Relaxed structures: Co3CuN

In Co3CuN, every Co atom was replaced by Mg, V, Fe or Ir. Each began in the structure of Co3CuN, and the atoms and the lattice relaxed within its symmetry.

Co3CuN (Pm-3m), spin-polarized, relaxed in LDA (our DFT code) (doubtful):
{"group": "Pm-3m", "cell": {"a": 3.625}, "sites": [["Co", "3c", 0, 0.5, 0.5], ["Cu", "1a", 0, 0, 0], ["N", "1b", 0.5, 0.5, 0.5]]}

Co3CuN (Pm-3m), spin-polarized, relaxed in rSCAN (VASP):
{"group": "Pm-3m", "cell": {"a": 3.721}, "sites": [["Co", "3c", 0, 0.5, 0.5], ["Cu", "1a", 0, 0, 0], ["N", "1b", 0.5, 0.5, 0.5]]}

Co3CuN (Pm-3m), spin-polarized, relaxed in HSE06 (our DFT code):
{"group": "Pm-3m", "cell": {"a": 3.753}, "sites": [["Co", "3c", 0, 0.5, 0.5], ["Cu", "1a", 0, 0, 0], ["N", "1b", 0.5, 0.5, 0.5]]}

Co3CuN (Pm-3m), spin-polarized, relaxed in vdW-DF-C09 (SIESTA):
{"group": "Pm-3m", "cell": {"a": 3.692}, "sites": [["Co", "3c", 0, 0.5, 0.5], ["Cu", "1a", 0, 0, 0], ["N", "1b", 0.5, 0.5, 0.5]]}

Mg3CuN (Pm-3m), relaxed in r2SCAN (our DFT code):
{"group": "Pm-3m", "cell": {"a": 4.202}, "sites": [["Cu", "1a", 0, 0, 0], ["Mg", "3c", 0, 0.5, 0.5], ["N", "1b", 0.5, 0.5, 0.5]]}

Mg3CuN (Pm-3m), relaxed in PBEsol (VASP):
{"group": "Pm-3m", "cell": {"a": 4.2}, "sites": [["Cu", "1a", 0, 0, 0], ["Mg", "3c", 0, 0.5, 0.5], ["N", "1b", 0.5, 0.5, 0.5]]}

Mg3CuN (Pm-3m), relaxed in LDA (our DFT code):
{"group": "Pm-3m", "cell": {"a": 4.144}, "sites": [["Cu", "1a", 0, 0, 0], ["Mg", "3c", 0, 0.5, 0.5], ["N", "1b", 0.5, 0.5, 0.5]]}

Mg3CuN (Pm-3m), relaxed in rSCAN (VASP):
{"group": "Pm-3m", "cell": {"a": 4.193}, "sites": [["Cu", "1a", 0, 0, 0], ["Mg", "3c", 0, 0.5, 0.5], ["N", "1b", 0.5, 0.5, 0.5]]}

Mg3CuN (Pm-3m), relaxed in HSE06 (our DFT code):
{"group": "Pm-3m", "cell": {"a": 4.224}, "sites": [["Cu", "1a", 0, 0, 0], ["Mg", "3c", 0, 0.5, 0.5], ["N", "1b", 0.5, 0.5, 0.5]]}

V3CuN (Pm-3m), relaxed in PBEsol (VASP):
{"group": "Pm-3m", "cell": {"a": 3.856}, "sites": [["Cu", "1a", 0, 0, 0], ["N", "1b", 0.5, 0.5, 0.5], ["V", "3c", 0, 0.5, 0.5]]}

V3CuN (Pm-3m), relaxed in LDA (our DFT code):
{"group": "Pm-3m", "cell": {"a": 3.819}, "sites": [["Cu", "1a", 0, 0, 0], ["N", "1b", 0.5, 0.5, 0.5], ["V", "3c", 0, 0.5, 0.5]]}

V3CuN (Pm-3m), relaxed in rSCAN (VASP):
{"group": "Pm-3m", "cell": {"a": 3.874}, "sites": [["Cu", "1a", 0, 0, 0], ["N", "1b", 0.5, 0.5, 0.5], ["V", "3c", 0, 0.5, 0.5]]}

V3CuN (Pm-3m), relaxed in HSE06 (our DFT code):
{"group": "Pm-3m", "cell": {"a": 3.854}, "sites": [["Cu", "1a", 0, 0, 0], ["N", "1b", 0.5, 0.5, 0.5], ["V", "3c", 0, 0.5, 0.5]]}

Fe3CuN (Pm-3m), spin-polarized, relaxed in PBEsol (VASP):
{"group": "Pm-3m", "cell": {"a": 3.691}, "sites": [["Cu", "1a", 0, 0, 0], ["Fe", "3c", 0, 0.5, 0.5], ["N", "1b", 0.5, 0.5, 0.5]]}

Fe3CuN (Pm-3m), spin-polarized, relaxed in LDA (our DFT code):
{"group": "Pm-3m", "cell": {"a": 3.635}, "sites": [["Cu", "1a", 0, 0, 0], ["Fe", "3c", 0, 0.5, 0.5], ["N", "1b", 0.5, 0.5, 0.5]]}

Fe3CuN (Pm-3m), spin-polarized, relaxed in rSCAN (VASP):
{"group": "Pm-3m", "cell": {"a": 3.79}, "sites": [["Cu", "1a", 0, 0, 0], ["Fe", "3c", 0, 0.5, 0.5], ["N", "1b", 0.5, 0.5, 0.5]]}

Ir3CuN (Pm-3m), unstable to distortion according to a learned potential, relaxed in PBEsol (VASP):
{"group": "Pm-3m", "cell": {"a": 4.007}, "sites": [["Cu", "1a", 0, 0, 0], ["Ir", "3c", 0, 0.5, 0.5], ["N", "1b", 0.5, 0.5, 0.5]]}

Ir3CuN (Pm-3m), unstable to distortion according to a learned potential, relaxed in LDA (our DFT code):
{"group": "Pm-3m", "cell": {"a": 3.972}, "sites": [["Cu", "1a", 0, 0, 0], ["Ir", "3c", 0, 0.5, 0.5], ["N", "1b", 0.5, 0.5, 0.5]]}

Ir3CuN (Pm-3m), unstable to distortion according to a learned potential, relaxed in rSCAN (VASP):
{"group": "Pm-3m", "cell": {"a": 4.026}, "sites": [["Cu", "1a", 0, 0, 0], ["Ir", "3c", 0, 0.5, 0.5], ["N", "1b", 0.5, 0.5, 0.5]]}

Ir3CuN (Pm-3m), unstable to distortion according to a learned potential, relaxed in HSE06 (our DFT code):
{"group": "Pm-3m", "cell": {"a": 3.999}, "sites": [["Cu", "1a", 0, 0, 0], ["Ir", "3c", 0, 0.5, 0.5], ["N", "1b", 0.5, 0.5, 0.5]]}

Ir3CuN (Pm-3m), unstable to distortion according to a learned potential, relaxed in vdW-DF-C09 (SIESTA):
{"group": "Pm-3m", "cell": {"a": 4.021}, "sites": [["Cu", "1a", 0, 0, 0], ["Ir", "3c", 0, 0.5, 0.5], ["N", "1b", 0.5, 0.5, 0.5]]}

V3CuN (Pm-3m), held on the lattice of Co3CuN, relaxed in r2SCAN (our DFT code):
{"group": "Pm-3m", "cell": {"a": 3.724}, "sites": [["Cu", "1a", 0, 0, 0], ["N", "1b", 0.5, 0.5, 0.5], ["V", "3c", 0, 0.5, 0.5]]}

V3CuN (Pm-3m), held on the lattice of Co3CuN, relaxed in PBEsol (VASP):
{"group": "Pm-3m", "cell": {"a": 3.68}, "sites": [["Cu", "1a", 0, 0, 0], ["N", "1b", 0.5, 0.5, 0.5], ["V", "3c", 0, 0.5, 0.5]]}

V3CuN (Pm-3m), held on the lattice of Co3CuN, relaxed in LDA (our DFT code):
{"group": "Pm-3m", "cell": {"a": 3.625}, "sites": [["Cu", "1a", 0, 0, 0], ["N", "1b", 0.5, 0.5, 0.5], ["V", "3c", 0, 0.5, 0.5]]}

V3CuN (Pm-3m), held on the lattice of Co3CuN, relaxed in rSCAN (VASP):
{"group": "Pm-3m", "cell": {"a": 3.721}, "sites": [["Cu", "1a", 0, 0, 0], ["N", "1b", 0.5, 0.5, 0.5], ["V", "3c", 0, 0.5, 0.5]]}

V3CuN (Pm-3m), held on the lattice of Co3CuN, relaxed in HSE06 (our DFT code):
{"group": "Pm-3m", "cell": {"a": 3.753}, "sites": [["Cu", "1a", 0, 0, 0], ["N", "1b", 0.5, 0.5, 0.5], ["V", "3c", 0, 0.5, 0.5]]}
